Relaxed structures: amorphous SiO2/HfO2 with an oxide layer of 75% Ti and 25% Zr

Each slab has the added oxide between SiO2 below and HfO2 above. Learned potentials melted, quenched and relaxed it. DFT then relaxed only its middle, for up to 12 steps.

A slab (Hf24O112Si24Ti6Zr2), relaxed in r2SCAN:
168
Lattice="10.5 0 0 0 10.5 0 0 0 29" pbc="T T F"
O 6.88 1.986 5.263
O 9.453 3.037 5.253
O 0.9 5.006 5.357
O 8.8 5.603 5.478
O 7.811 8.13 5.498
O 8.746 0.333 5.636
O 3.539 5.602 5.654
Si 8.409 1.913 5.839
O 6.226 5.941 5.757
O 4.389 0.881 5.916
Si 9.922 4.499 5.873
O 1.839 7.519 5.867
O 4.967 3.49 5.962
Si 2.026 5.938 6.12
Si 7.684 6.596 6.1
Si 5.539 1.998 6.186
O 10.185 8.838 6.186
Si 8.664 9.329 6.247
O 2.057 10.131 6.168
Si 4.941 5.082 6.273
Si 1.22 8.806 6.61
Si 3.386 0.126 6.957
O 8.416 2.32 7.41
O 10.035 4.465 7.502
O 3.985 9.291 7.643
O 5.978 1.661 7.732
O 1.813 5.718 7.721
O 7.998 6.759 7.714
O 8.048 9.364 7.767
O 4.933 5.23 7.876
O 3.024 1.074 8.201
O 1.264 8.725 8.231
O 1.68 3.224 8.299
Si 0.859 4.606 8.416
O 5.887 7.891 8.425
Si 7.259 2.281 8.525
Si 7.469 8.053 8.566
Si 4.512 8.521 8.944
O 6.671 3.696 9.111
Si 2.704 2.323 9.151
Si 5.163 4.303 9.18
O 4.088 3.116 9.38
O 3.557 7.302 9.404
Si 0.777 8.66 9.725
O 7.898 1.501 9.752
O 10.03 9.68 9.882
O 0.421 4.665 9.975
O 0.357 7.134 9.958
O 7.842 8.25 10.126
O 4.763 9.415 10.319
O 4.92 5.274 10.444
O 2.089 1.874 10.594
Si 3.795 6.388 10.73
Si 0.759 5.916 10.936
O 1.9 9.024 10.851
Si 8.887 9.198 10.945
Si 8.499 1.534 11.248
O 2.365 5.835 11.22
O 10.06 1.947 11.333
O 8.286 10.492 11.697
Si 1.075 1.796 11.861
O 4.431 7.328 11.887
Si 4.789 8.899 11.869
O 9.69 8.385 12.03
O 7.659 2.565 12.145
O 10.436 6.013 12.304
Si 1.844 9.367 12.427
O 1.221 0.338 12.623
O 6.09 9.228 12.707
O 3.492 9.588 12.797
O 4.964 1.568 12.936
O 1.437 2.875 13.032
O 5.572 4.53 13.124
Ti 6.227 2.871 13.206
Si 10.168 7.368 13.251
O 1.213 8.189 13.362
O 8.743 7.717 14.102
Ti 4.243 0.483 14.153
O 3.487 6.416 14.376
Ti 5.149 5.747 14.457
Hf 7.024 8.974 14.497
O 6.29 7.081 14.613
O 0.046 6.425 14.714
O 6.696 2.599 14.916
Ti 1.719 2.789 14.855
O 8.426 10.387 14.945
O 3.126 1.608 15.052
O 5.427 10.153 15.147
Hf 1.897 6.649 15.435
O 0.424 1.792 15.528
O 1.753 4.415 15.845
Hf 8.839 6.639 15.908
O 5.277 4.729 15.975
O 8.02 4.906 16.119
O 1.667 8.495 16.069
Zr 9.373 0.768 16.331
Ti 6.706 3.68 16.372
O 7.658 8.167 16.503
O 8.191 2.233 17.091
O 2.276 6.484 17.463
O 10.044 6.674 17.553
O 0.284 10.328 17.809
O 2.98 2.916 17.91
O 5.813 2.874 17.918
O 8.258 10.209 17.907
Zr 1.783 4.561 18.011
O 5.859 6.945 17.976
Hf 1.723 8.451 18.03
O 2.862 10.146 18.011
O 0.39 2.944 18.068
O 5.734 10.026 18.068
Ti 6.851 8.433 18.205
Hf 6.934 1.21 18.4
Hf 1.81 1.328 18.441
O 8.481 4.783 19.293
O 3.308 4.928 19.329
O 3.288 8.123 19.372
O 8.346 8.159 19.39
Hf 4.457 3.146 19.451
Hf 9.553 3.157 19.529
Hf 4.643 6.517 19.495
Hf 9.509 6.451 19.476
Hf 4.295 9.985 19.517
Hf 9.583 10.038 19.474
O 8.454 1.433 19.734
O 3.249 1.338 19.837
O 0.521 4.9 19.837
O 0.433 8.37 19.768
O 0.496 1.195 19.996
O 5.718 1.327 20.001
O 5.684 4.79 20.02
O 5.742 8.391 20.021
O 4.584 3.075 21.609
O 9.834 3.07 21.601
O 4.584 6.575 21.608
O 9.832 6.573 21.601
O 4.586 10.077 21.608
O 9.835 10.075 21.605
O 1.865 3.076 21.796
O 7.113 3.077 21.802
O 1.864 6.574 21.801
O 7.114 6.578 21.808
O 1.865 10.074 21.799
O 7.115 10.079 21.803
Hf 0.75 1.324 22.082
Hf 5.999 1.328 22.092
Hf 0.751 4.823 22.083
Hf 6.002 4.827 22.093
Hf 0.752 8.324 22.084
Hf 6.002 8.329 22.091
Hf 3.335 3.074 23.192
Hf 8.589 3.074 23.189
Hf 3.338 6.574 23.193
Hf 8.591 6.575 23.192
Hf 3.337 10.074 23.191
Hf 8.589 10.077 23.191
O 2.192 1.327 23.608
O 4.635 1.325 23.568
O 7.444 1.328 23.616
O 9.887 1.325 23.561
O 2.192 4.824 23.613
O 4.636 4.826 23.567
O 7.446 4.825 23.619
O 9.887 4.823 23.558
O 2.193 8.325 23.614
O 4.635 8.324 23.564
O 7.446 8.331 23.618
O 9.887 8.32 23.56

A slab (Hf24O112Si24Ti6Zr2), relaxed in r2SCAN:
168
Lattice="10.5 0 0 0 10.5 0 0 0 30" pbc="T T F"
O 8.882 0.385 5.489
O 0.942 1.291 5.583
O 3.593 0.827 5.716
O 0.524 9.231 5.712
O 6.196 0.616 5.801
O 0.556 6.672 5.944
Si 10.387 0.167 6.069
O 2.601 3.229 6.224
Si 7.65 1.052 6.335
Si 2.325 1.642 6.325
O 7.774 2.646 6.282
O 9.667 4.363 6.44
O 2.803 8.039 6.448
O 5.389 7.23 6.631
Si 1.197 8.036 6.564
Si 4.857 0.524 6.7
O 7.023 5.058 6.705
O 4.294 5.002 7.036
Si 0.125 5.529 7.01
Si 8.195 3.984 7.061
Si 5.708 5.776 7.293
Si 4.173 8.086 7.309
Si 2.924 4.26 7.44
O 4.696 9.592 7.401
O 10.269 0.291 7.679
O 1.544 5.079 7.67
O 7.701 0.554 7.887
O 2.305 1.253 7.928
O 4.858 1.587 7.958
O 9.619 6.216 8.104
O 0.794 8.129 8.162
O 8.791 8.791 8.584
Si 8.999 10.402 8.589
O 8.339 3.732 8.658
Si 3.509 1.893 8.835
O 3.242 3.494 8.845
O 3.883 7.493 8.803
Si 9.894 7.629 8.84
O 5.988 5.991 8.88
Si 4.976 6.859 9.822
O 9.08 0.354 10.141
O 3.688 1.267 10.306
Si 8.3 3.66 10.268
O 10.157 7.612 10.447
O 5.838 7.968 10.589
O 7.469 2.302 10.707
O 9.838 3.59 10.836
O 4.157 5.93 10.882
O 7.425 4.822 10.953
Si 7.963 0.839 11.22
O 1.82 2.582 11.319
O 1.481 5.092 11.309
O 2.158 7.511 11.347
Si 0.745 8.274 11.43
O 1.208 9.873 11.351
O 6.745 10.287 11.38
O 4.522 3.382 11.545
Si 3.393 2.236 11.58
Si 0.726 3.711 11.661
Si 2.729 6.052 11.712
Si 6.261 8.813 11.897
Zr 6.063 4.365 12.337
O 8.603 1.071 12.697
O 7.399 8.094 12.769
O 4.915 8.956 12.82
O 0.26 8.508 13.018
Si 1.163 9.909 12.999
O 3.475 1.618 13.078
O 0.425 3.514 13.276
O 3.081 5.854 13.253
O 5.9 6.03 13.401
O 7.599 3.609 13.453
O 0.594 0.741 13.669
O 2.531 9.623 13.773
Ti 8.419 2.217 14.088
Si 4.027 9.224 14.134
O 4.785 3.753 14.255
Ti 7.208 7.152 14.394
Ti 0.878 2.266 14.54
Ti 4.157 2.164 14.738
Hf 4.317 5.865 14.797
O 8.843 6.776 14.84
O 4.713 0.067 14.869
O 7.063 1.535 15.054
O 3.972 7.973 15.172
O 6.96 8.753 15.293
O 9.835 2.233 15.488
O 2.434 2.094 15.551
Ti 6.457 10.391 15.589
O 1.333 7.459 15.734
O 9.444 10.013 15.86
O 6.027 6.298 15.952
Zr 9.997 8.007 16.031
O 3.286 5.165 16.312
O 4.696 2.34 16.593
Ti 9.692 0.704 17.141
Hf 2.556 8.075 17.176
O 6.27 0.161 17.316
O 3.444 10.002 17.494
Hf 3.098 1.461 17.717
O 9.172 7.389 17.672
O 0.911 9.039 17.707
O 8.212 1.723 17.8
O 0.818 1.246 17.862
Hf 6.249 2.377 17.925
O 6.946 4.373 17.92
Si 2.953 4.897 17.877
Hf 5.832 6.32 17.977
O 2.288 3.413 18.146
O 4.37 7.72 18.109
O 1.924 6.17 18.167
O 6.71 8.204 18.362
O 4.356 5.009 18.663
Hf 5.237 9.597 18.74
O 9.288 10.097 18.713
O 4.794 1.338 18.898
Hf 8.442 7.923 19.447
O 9.577 3.153 19.552
Hf 8.116 4.536 19.59
Hf 0.896 9.877 19.598
O 2.415 1.088 19.737
O 9.496 5.987 19.747
Hf 8.529 1.163 19.844
Hf 1.024 2.726 19.805
O 2.311 8.24 19.794
O 6.901 2.72 19.935
O 6.852 6.236 19.894
Hf 0.945 6.581 19.929
O 6.912 10.125 20.035
O 1.672 4.643 20.297
O 10.299 8.334 20.304
O 10.422 1.004 20.51
O 4.444 9.781 20.841
O 4.3 2.913 21.202
O 4.297 6.377 21.196
O 7.76 4.543 21.619
O 7.768 8.072 21.586
Hf 3.362 1.115 21.688
O 7.77 1.187 21.716
O 1.87 2.684 21.729
Hf 3.336 4.633 21.69
Hf 3.329 8.146 21.696
O 1.968 9.9 21.738
O 1.858 6.566 21.759
Hf 6.279 2.875 22.001
Hf 6.278 6.378 22.001
Hf 6.279 9.876 22.004
O 5.388 1.125 22.626
O 5.39 4.626 22.619
O 5.388 8.126 22.628
O 9.864 2.866 22.657
O 9.863 6.371 22.66
O 9.863 9.87 22.669
Hf 8.8 1.124 23.374
Hf 8.802 4.624 23.361
Hf 8.801 8.124 23.369
O 2.441 1.122 23.547
O 2.443 4.626 23.546
Hf 1.114 2.871 23.594
Hf 1.115 6.372 23.596
O 2.445 8.124 23.557
Hf 1.115 9.87 23.599
O 7.586 2.873 23.72
O 7.584 6.368 23.716
O 7.584 9.87 23.727
O 0.075 1.124 24.443
O 0.075 4.619 24.433
O 0.074 8.118 24.441

A slab (Hf24O112Si24Ti6Zr2), relaxed in r2SCAN:
168
Lattice="10.5 0 0 0 10.5 0 0 0 29" pbc="T T F"
O 8.595 2.858 5.153
O 0.786 3.398 5.329
O 10.207 0.818 5.417
O 5.875 2.416 5.474
O 2.65 5.409 5.492
O 3.262 2.797 5.628
O 3.583 8.041 5.701
O 1.741 9.798 5.693
Si 10.053 2.413 5.755
O 4.184 0.282 5.913
Si 2.167 3.931 6.033
Si 7.246 3.088 6.054
O 9.866 8.601 6.112
Si 4.482 1.883 6.159
Si 0.245 10.005 6.228
O 7.181 4.684 6.337
O 5.073 6.066 6.265
Si 3.532 6.531 6.305
O 7.477 7.368 6.303
Si 3.209 9.513 6.289
Si 6.567 6.095 6.84
Si 8.673 8.107 7.136
O 10.048 2.59 7.365
O 7.49 2.323 7.463
O 4.572 2.184 7.748
O 2.063 4.099 7.667
O 2.935 6.519 7.826
O 0.291 10.341 7.818
O 3.147 9.309 7.891
O 8.343 9.506 7.93
Si 8.811 2.454 8.385
O 8.938 7.068 8.405
O 6.499 6.269 8.461
Si 2.335 5.307 8.738
Si 9.527 10.202 8.827
Si 4.179 1.424 9.204
O 8.953 1.134 9.285
O 2.587 0.908 9.352
O 8.813 3.688 9.386
Si 3.089 9.803 9.4
Si 7.714 6.756 9.457
O 1.189 6.103 9.581
O 4.662 10.362 9.605
O 3.559 5.026 9.78
O 10.011 9.514 10.175
O 2.335 8.614 10.266
O 4.643 2.401 10.376
O 7.622 8.085 10.387
O 8.08 5.701 10.625
Si 8.274 4.114 10.836
Si 1.539 7.214 10.763
O 6.864 3.442 11.191
Si 3.92 5.674 11.234
Ti 9.148 8.474 11.34
O 4.974 6.94 11.421
Si 5.357 3.083 11.641
O 0.171 7.455 11.585
O 2.536 6.367 11.76
O 9.333 3.757 12.019
O 4.527 4.42 12.036
O 8.673 9.435 12.767
Si 5.032 7.606 12.924
O 5.427 2.18 12.975
O 3.859 8.734 13.166
O 6.493 8.019 13.528
O 8.048 5.597 13.582
Ti 9.393 4.461 13.699
O 4.786 6.348 13.96
O 0.366 5.444 14.113
Ti 8.033 9.406 14.447
Si 2.913 8.717 14.483
O 1.743 9.821 14.508
O 6.802 0.171 14.748
Hf 6.581 6.194 14.718
O 2.307 7.167 14.699
Zr 5.846 1.958 14.889
O 2.667 4.42 14.998
Si 1.655 5.681 14.993
O 6.414 4.038 15.138
O 9.037 3.472 15.206
O 9.584 10.035 15.185
O 8.025 7.666 15.55
Si 0.628 10.171 15.727
O 3.854 8.664 15.83
O 4.234 2.326 15.985
O 0.89 1.161 16.351
Ti 7.748 3.776 16.458
Ti 3.553 3.899 16.545
O 1.548 5.988 16.625
O 6.974 2.145 16.698
Ti 3.189 7.162 16.687
O 4.283 5.691 16.838
O 6.985 5.827 16.801
O 0.864 8.978 16.79
Si 8.326 6.868 16.947
O 9.431 5.733 17.14
O 2.271 3.621 17.837
O 7.988 7.83 18.203
Zr 1.021 1.801 18.266
O 2.678 7.719 18.29
O 4.877 3.689 18.438
O 7.473 3.807 18.427
Hf 0.712 5.372 18.449
O 2.304 0.192 18.461
O 7.495 0.233 18.548
O 10.245 3.576 18.501
O 5.023 0.237 18.624
O 10.23 0.251 18.628
O 5.274 7.338 18.669
Hf 6.28 1.914 18.766
Hf 6.047 5.429 18.77
Hf 1.016 9.095 18.817
O 0.091 7.254 18.866
Hf 6.32 9.116 19.005
O 2.39 5.497 19.75
Hf 3.542 0.303 20.037
O 2.352 2.105 20.023
Hf 3.484 3.73 20.006
O 7.595 5.727 19.997
Hf 8.856 0.311 20.092
Hf 8.885 3.709 20.05
Hf 3.631 7.324 20.06
Hf 8.954 7.302 20.091
O 7.597 2.061 20.263
O 2.428 8.991 20.376
O 7.647 8.975 20.442
O 10.092 2.032 20.544
O 4.896 2.057 20.471
O 10.112 5.406 20.455
O 4.86 5.47 20.473
O 4.927 9.033 20.534
O 10.159 9.077 20.53
O 3.743 0.269 22.179
O 8.993 0.275 22.173
O 3.739 3.773 22.176
O 8.988 3.775 22.174
O 3.742 7.273 22.179
O 8.991 7.266 22.176
O 1.019 0.268 22.375
O 6.271 0.269 22.366
O 1.017 3.769 22.379
O 6.266 3.769 22.367
O 1.019 7.263 22.378
O 6.268 7.27 22.367
Hf 5.153 2.018 22.657
Hf 10.404 2.018 22.66
Hf 5.152 5.519 22.656
Hf 10.402 5.516 22.666
Hf 5.152 9.02 22.661
Hf 10.406 9.016 22.66
Hf 2.49 0.267 23.764
Hf 7.74 0.269 23.756
Hf 2.491 3.767 23.765
Hf 7.737 3.768 23.758
Hf 2.49 7.266 23.766
Hf 7.737 7.268 23.758
O 3.783 2.018 24.13
O 9.031 2.021 24.129
O 3.786 5.519 24.133
O 9.032 5.518 24.138
O 3.784 9.021 24.136
O 9.032 9.022 24.127
O 1.341 2.017 24.191
O 6.59 2.019 24.184
O 1.343 5.516 24.197
O 6.59 5.519 24.182
O 1.341 9.015 24.189
O 6.591 9.02 24.184

A slab (Hf24O112Si24Ti6Zr2), relaxed in r2SCAN:
168
Lattice="10.5 0 0 0 10.5 0 0 0 29" pbc="T T F"
O 2.804 2.815 5.279
O 8.186 3.61 5.26
O 5.684 2.677 5.426
O 4.209 0.537 5.49
O 9.304 6.249 5.516
O 7.726 0.898 5.644
O 0.268 4.088 5.6
O 0.856 7.983 5.701
Si 4.201 2.12 5.852
Si 7.235 2.443 5.934
Si 9.264 4.665 5.933
O 8.827 8.846 5.943
O 6.186 9.282 5.922
O 3.549 8.567 6.01
Si 1.425 3.113 6.17
Si 9.853 7.605 6.253
Si 4.667 9.713 6.31
Si 7.643 9.903 6.335
O 0.707 1.694 6.564
Si 2.077 8.446 6.685
O 1.689 9.894 7.29
O 4.124 2.274 7.457
O 8.797 4.752 7.488
O 7.365 2.613 7.557
O 1.978 3.761 7.556
Si 0.971 0.713 7.847
O 2.145 7.383 7.918
O 10.065 7.369 7.879
O 4.688 10.034 7.899
O 7.71 10.076 7.946
Si 2.926 2.761 8.425
Si 7.881 3.848 8.475
O 10.11 0.345 8.61
O 1.993 1.491 8.854
Si 0.854 7.152 8.882
Si 8.659 10.251 9.209
O 9.159 3.349 9.44
O 4.92 7.936 9.412
Si 4.745 9.558 9.399
O 6.745 4.33 9.515
O 3.526 3.502 9.67
O 0.814 5.849 9.854
O 1.077 8.393 9.957
O 3.309 9.911 10.019
O 8.35 1.03 10.214
O 8.338 8.986 10.16
O 5.995 10.174 10.235
Si 9.521 2.089 10.278
O 5.1 5.812 10.935
Si 4.803 7.368 10.936
Si 2.289 8.982 10.885
O 0.352 1.817 10.988
Si 6.115 4.563 11.062
Si 7.031 9.281 11.163
Si 3.411 3.384 11.292
Si 0.928 5.434 11.49
O 3.328 7.828 11.476
O 5.033 3.468 11.648
O 2.872 1.905 11.67
O 2.258 4.468 11.66
O 6.078 8.055 11.701
O 10.023 4.624 11.879
O 1.587 10.065 11.87
O 7.387 4.754 12.025
Si 1.487 1.175 12.056
O 1.035 6.65 12.508
O 7.599 9.895 12.504
Si 8.763 4.917 12.944
O 5.104 0.195 13.413
O 0.827 1.577 13.438
O 8.965 6.348 13.669
Ti 6.44 9.521 13.932
O 8.766 3.775 14.095
O 3.652 2.877 14.172
Ti 5.007 1.724 14.416
Zr 0.535 6.535 14.544
O 6.754 7.793 14.531
O 2.8 0.071 14.744
O 6.438 2.736 14.861
O 7.221 0.143 15.009
O 1.588 4.971 15.006
Ti 1.215 0.909 15.105
Ti 7.972 7.028 15.612
O 1.17 7.985 15.639
Ti 7.881 3.43 15.687
O 10.431 10.362 15.679
Zr 2.953 3.842 15.788
O 7.231 5.241 15.904
O 4.371 5.134 15.974
O 9.721 5.972 16.057
O 8.886 8.597 16.077
O 4.706 9.133 16.083
Si 3.595 10.289 16.15
O 4.496 1.255 16.186
O 8.858 1.871 16.297
O 1.301 2.282 16.305
Ti 8.51 10.478 16.298
O 2.289 10.169 17.161
Hf 5.749 5.476 17.329
O 6.896 7.29 17.336
Hf 0.413 8.731 17.31
O 6.433 3.462 17.59
O 7.103 10.389 17.596
O 9.016 3.796 17.711
O 3.702 3.301 17.785
Hf 10.379 2.127 17.933
O 9.697 0.026 18.02
Hf 10.271 5.519 17.951
O 1.489 6.543 17.992
Hf 5.442 8.752 18.02
O 4.436 6.998 18.075
Hf 5.195 1.899 18.193
O 9.534 7.386 18.192
O 4.458 0.026 18.291
O 0.947 3.906 18.444
O 1.484 8.829 19.142
O 1.47 1.554 19.164
Hf 7.749 3.635 19.348
O 6.721 5.431 19.252
Hf 2.846 7.087 19.339
Hf 2.671 10.425 19.337
Hf 8.087 0.037 19.419
Hf 2.589 3.408 19.447
Hf 7.97 7.21 19.432
O 6.712 1.808 19.523
O 6.712 8.816 19.573
O 9.221 1.964 19.731
O 9.224 5.343 19.824
O 3.962 1.892 19.895
O 3.48 5.23 19.882
O 3.959 8.764 19.883
O 9.132 8.903 20.025
O 2.727 0.086 21.533
O 7.978 0.079 21.533
O 2.724 3.575 21.529
O 7.974 3.582 21.533
O 2.729 7.08 21.529
O 7.977 7.079 21.534
O 0.004 0.079 21.731
O 5.257 0.08 21.724
O 0.002 3.58 21.729
O 5.252 3.578 21.727
O 0.005 7.078 21.723
O 5.255 7.08 21.73
Hf 4.138 1.828 22.017
Hf 9.39 1.829 22.017
Hf 4.141 5.329 22.012
Hf 9.388 5.329 22.017
Hf 4.143 8.831 22.015
Hf 9.391 8.828 22.017
Hf 1.476 0.079 23.118
Hf 6.726 0.079 23.117
Hf 1.476 3.578 23.116
Hf 6.723 3.578 23.117
Hf 1.477 7.077 23.112
Hf 6.727 7.078 23.12
O 0.328 1.83 23.544
O 2.769 1.83 23.492
O 5.576 1.828 23.543
O 8.018 1.831 23.488
O 0.329 5.332 23.542
O 2.771 5.328 23.483
O 5.578 5.329 23.541
O 8.02 5.331 23.492
O 0.33 8.826 23.543
O 2.771 8.831 23.484
O 5.579 8.832 23.545
O 8.021 8.829 23.49

A slab (Hf24O112Si24Ti6Zr2), relaxed in r2SCAN:
168
Lattice="10.5 0 0 0 10.5 0 0 0 29" pbc="T T F"
O 7.322 1.73 5.231
O 6.641 9.567 5.311
O 9.236 10.458 5.339
O 7.77 4.581 5.548
O 7.495 7.1 5.497
O 0.609 8.67 5.456
O 1.306 0.767 5.699
Si 7.697 0.242 5.783
O 10.034 6.24 5.762
O 4.83 7.526 5.898
O 2.22 6.694 5.956
Si 6.352 8.117 6.043
Si 0.179 10.134 5.994
Si 7.357 3.101 6.137
Si 8.454 5.959 6.139
O 3.028 2.708 6.17
O 4.219 4.967 6.259
Si 0.727 7.261 6.256
Si 3.73 6.478 6.523
O 5.844 3.1 6.755
Si 1.938 1.7 6.871
Si 4.263 3.494 6.926
O 8.655 2.882 7.066
O 7.672 0.173 7.417
O 6.643 8.289 7.625
O 0.143 10.117 7.624
O 0.671 2.4 7.672
O 8.443 6.073 7.772
O 0.541 7.594 7.857
O 2.887 0.908 7.958
O 3.634 6.554 8.12
Si 9.725 2.888 8.253
Si 7.491 9.409 8.426
O 3.903 3.24 8.518
Si 0.024 8.908 8.705
O 10.012 4.357 8.888
O 8.899 8.792 8.95
Si 3.324 1.869 9.183
Si 8.864 5.42 9.231
O 9.743 2.054 9.655
Si 3.364 6.668 9.744
O 6.628 9.958 9.657
O 4.453 1.018 9.917
O 7.631 4.554 9.903
O 0.762 9.384 10.034
O 2.061 2.206 10.102
O 1.874 6.124 10.177
O 3.669 8.204 10.208
O 6.844 1.991 10.331
O 9.711 6.23 10.376
Si 5.938 0.669 10.468
O 4.419 5.782 10.613
Si 0.538 2.4 10.651
Si 7.158 3.431 11.008
Si 0.6 5.575 11.055
O 0.527 3.928 11.196
Si 0.833 10.105 11.504
Ti 4.013 9.348 11.597
O 0.374 1.169 11.691
O 5.778 3.892 11.727
O 2.402 10.078 11.892
O 5.512 10.491 11.867
Si 5.145 5.369 11.989
O 8.276 3.143 12.144
O 6.462 6.325 12.244
O 10.335 9.303 12.46
O 0.684 6.037 12.607
O 4.314 8.369 13.057
O 4.147 5.324 13.268
O 8.729 5.598 13.607
Si 7.39 6.492 13.559
Ti 8.658 2.806 13.88
O 7.842 8.018 13.937
O 8.49 0.924 14.099
O 10.335 3.475 14.147
Zr 9.293 9.434 14.115
Ti 10.496 5.252 14.156
O 3.504 0.005 14.442
Si 4.02 8.962 14.553
O 3.441 3.246 14.671
Si 3.471 4.885 14.695
O 7.318 3.588 14.825
O 6.369 6.242 14.815
O 1.986 5.539 14.904
O 2.929 8.043 15.226
O 0.177 8.754 15.272
Hf 4.103 1.565 15.393
O 5.36 9.023 15.454
O 5.994 1.571 15.788
O 8.127 9.616 15.925
Ti 7.713 0.921 15.983
O 4.38 5.232 16.033
O 10.272 5.926 15.952
Hf 1.321 7.306 16.006
Zr 6.855 7.949 16.135
Hf 6.502 4.681 16.22
O 9.047 2.061 16.306
O 7.785 6.134 16.708
O 3.619 1.413 17.304
O 2.347 7.056 17.708
O 7.877 3.951 17.813
O 5.451 7.194 17.764
O 7.675 0.646 17.946
O 5.336 4.08 18.047
Hf 9.326 5.774 17.964
O 7.726 8.287 18.008
O 10.431 4.038 18.081
O 2.79 4.093 18.121
O 10.301 7.727 18.057
O 10.289 0.445 18.228
Hf 3.94 5.846 18.235
Hf 9.186 2.337 18.33
Ti 3.861 2.631 18.573
Ti 9.174 9.393 18.616
O 2.381 9.366 19.372
O 7.804 5.93 19.479
Hf 1.381 7.599 19.508
Hf 6.49 7.626 19.501
Hf 1.304 0.456 19.621
Hf 1.309 4.154 19.579
Hf 6.731 4.17 19.558
Hf 6.609 0.541 19.657
O 2.483 2.183 19.694
O 7.77 2.386 19.844
O 5.202 2.226 19.901
O 0.015 5.833 19.92
O 2.578 5.899 19.857
O 5.41 9.39 19.942
O -0.001 2.372 20.024
O 5.253 5.862 19.983
O 8.002 9.566 20.018
O 10.474 9.265 20.079
O 1.149 0.595 21.685
O 6.398 0.595 21.674
O 1.147 4.093 21.681
O 6.396 4.098 21.674
O 1.149 7.598 21.68
O 6.397 7.594 21.672
O 3.87 0.598 21.867
O 9.123 0.595 21.875
O 3.866 4.095 21.866
O 9.121 4.097 21.874
O 3.871 7.596 21.874
O 9.119 7.599 21.869
Hf 4.986 2.347 22.154
Hf 10.238 2.346 22.166
Hf 4.984 5.845 22.156
Hf 10.234 5.849 22.16
Hf 4.987 9.347 22.154
Hf 10.238 9.346 22.165
Hf 2.405 0.595 23.266
Hf 7.65 0.594 23.26
Hf 2.4 4.094 23.264
Hf 7.647 4.095 23.261
Hf 2.4 7.595 23.265
Hf 7.647 7.595 23.259
O 1.106 2.347 23.642
O 6.354 2.348 23.628
O 1.102 5.85 23.632
O 6.35 5.846 23.631
O 1.108 9.345 23.64
O 6.354 9.347 23.628
O 3.55 2.346 23.683
O 8.795 2.345 23.687
O 3.545 5.842 23.685
O 8.792 5.848 23.684
O 3.55 9.349 23.683
O 8.796 9.344 23.687
